Relaxed surfaces of PtGeTe (P213)

Miller indices refer to the conventional cell with roughly a = 6.3 Å. A slab's termination, or an adsorbate's site, needn't be the most stable one. Unless it was free, the lattice is the bulk crystal's, which may come from another functional.

A (100) slab (8 Ge, 8 Pt and 8 Te atoms), relaxed in r2SCAN+rVV10:
24
Lattice="6.2716 0 0 0 6.2716 0 0 0 25.2145" pbc="T T F"
Te 2.254 2.203 7.06
Ge 0.875 5.2 7.521
Pt 6.143 3.084 7.951
Pt 2.989 6.15 8.146
Te 5.438 0.702 8.579
Ge 3.851 3.823 8.57
Ge 2.352 0.943 10.328
Te 0.81 4.044 10.29
Pt 3.239 3.16 10.955
Pt 0.078 0.212 11.136
Ge 5.504 2.487 11.788
Te 3.904 5.62 11.78
Te 2.368 2.484 13.435
Ge 0.767 5.623 13.426
Pt 6.194 3.348 14.079
Pt 3.033 0.025 14.26
Te 5.462 0.908 14.925
Ge 3.92 4.079 14.887
Ge 2.42 0.687 16.644
Te 0.833 3.838 16.636
Pt 3.283 3.014 17.069
Pt 0.128 6.22 17.264
Ge 5.397 2.064 17.693
Te 4.017 5.339 18.155

A (100) slab with H added as an adsorbate (8 Ge, 1 H, 8 Pt and 8 Te atoms), relaxed in r2SCAN+rVV10 with the first 16 atoms held:
25
Lattice="6.2716 0 0 0 6.2716 0 0 0 25.2145" pbc="T T F"
Te 2.254 2.203 5.81
Ge 0.875 5.2 6.271
Pt 6.143 3.084 6.701
Pt 2.989 6.15 6.896
Te 5.438 0.702 7.329
Ge 3.851 3.823 7.32
Te 0.81 4.044 9.04
Ge 2.352 0.943 9.078
Pt 3.239 3.16 9.705
Pt 0.078 0.212 9.886
Ge 5.504 2.487 10.538
Te 3.904 5.62 10.53
Te 2.368 2.484 12.185
Ge 0.767 5.623 12.176
Pt 6.194 3.348 12.829
Pt 3.033 0.025 13.01
Ge 3.924 4.071 13.626
Te 5.473 0.872 13.661
Ge 2.426 0.841 15.38
Te 0.801 4.001 15.379
Pt 3.237 3.176 15.854
Pt 0.097 0.171 16.101
Ge 5.355 2.306 16.453
Te 3.924 5.519 16.962
H 0.747 6.199 17.517

A (100) slab with H added as an adsorbate (8 Ge, 1 H, 8 Pt and 8 Te atoms), relaxed in r2SCAN+rVV10 with the first 16 atoms held:
25
Lattice="6.2716 0 0 0 6.2716 0 0 0 25.2145" pbc="T T F"
Te 2.254 2.203 5.81
Ge 0.875 5.2 6.271
Pt 6.143 3.084 6.701
Pt 2.989 6.15 6.896
Te 5.438 0.702 7.329
Ge 3.851 3.823 7.32
Te 0.81 4.044 9.04
Ge 2.352 0.943 9.078
Pt 3.239 3.16 9.705
Pt 0.078 0.212 9.886
Ge 5.504 2.487 10.538
Te 3.904 5.62 10.53
Te 2.368 2.484 12.185
Ge 0.767 5.623 12.176
Pt 6.194 3.348 12.829
Pt 3.033 0.025 13.01
Te 5.483 0.905 13.628
Ge 3.919 4.072 13.637
Ge 2.41 0.793 15.375
Te 0.804 3.94 15.383
Pt 3.277 3.106 15.847
Pt 0.064 0.113 15.959
Ge 5.433 2.268 16.645
Te 3.979 5.465 16.923
H 5.719 2.589 18.133

A (100) slab (8 Ge, 8 Pt and 8 Te atoms), relaxed in HSE06+D4 with the first 16 atoms held:
24
Lattice="6.2716 0 0 0 6.2716 0 0 0 25.2145" pbc="T T F"
Te 2.254 2.203 5.81
Ge 0.875 5.2 6.271
Pt 6.143 3.084 6.701
Pt 2.989 6.15 6.896
Te 5.438 0.702 7.329
Ge 3.851 3.823 7.32
Te 0.81 4.044 9.04
Ge 2.352 0.943 9.078
Pt 3.239 3.16 9.705
Pt 0.078 0.212 9.886
Ge 5.504 2.487 10.538
Te 3.904 5.62 10.53
Te 2.368 2.484 12.185
Ge 0.767 5.623 12.176
Pt 6.194 3.348 12.829
Pt 3.033 0.025 13.01
Te 5.439 0.92 13.626
Ge 3.929 4.095 13.608
Te 0.857 3.766 15.33
Ge 2.418 0.621 15.379
Pt 3.288 2.942 15.754
Pt 0.158 6.118 15.981
Ge 5.411 1.965 16.307
Te 4.059 5.248 16.783

A (100) slab with H added as an adsorbate (8 Ge, 1 H, 8 Pt and 8 Te atoms), relaxed in HSE06+D4 with the first 16 atoms held:
25
Lattice="6.2716 0 0 0 6.2716 0 0 0 25.2145" pbc="T T F"
Te 2.254 2.203 5.81
Ge 0.875 5.2 6.271
Pt 6.143 3.084 6.701
Pt 2.989 6.15 6.896
Te 5.438 0.702 7.329
Ge 3.851 3.823 7.32
Te 0.81 4.044 9.04
Ge 2.352 0.943 9.078
Pt 3.239 3.16 9.705
Pt 0.078 0.212 9.886
Ge 5.504 2.487 10.538
Te 3.904 5.62 10.53
Te 2.368 2.484 12.185
Ge 0.767 5.623 12.176
Pt 6.194 3.348 12.829
Pt 3.033 0.025 13.01
Te 5.459 0.874 13.61
Ge 3.928 4.078 13.597
Ge 2.412 0.841 15.341
Te 0.806 4.008 15.327
Pt 3.218 3.173 15.812
Pt 0.082 0.16 16.031
Ge 5.351 2.305 16.355
Te 3.921 5.507 16.876
H 0.74 6.206 17.444
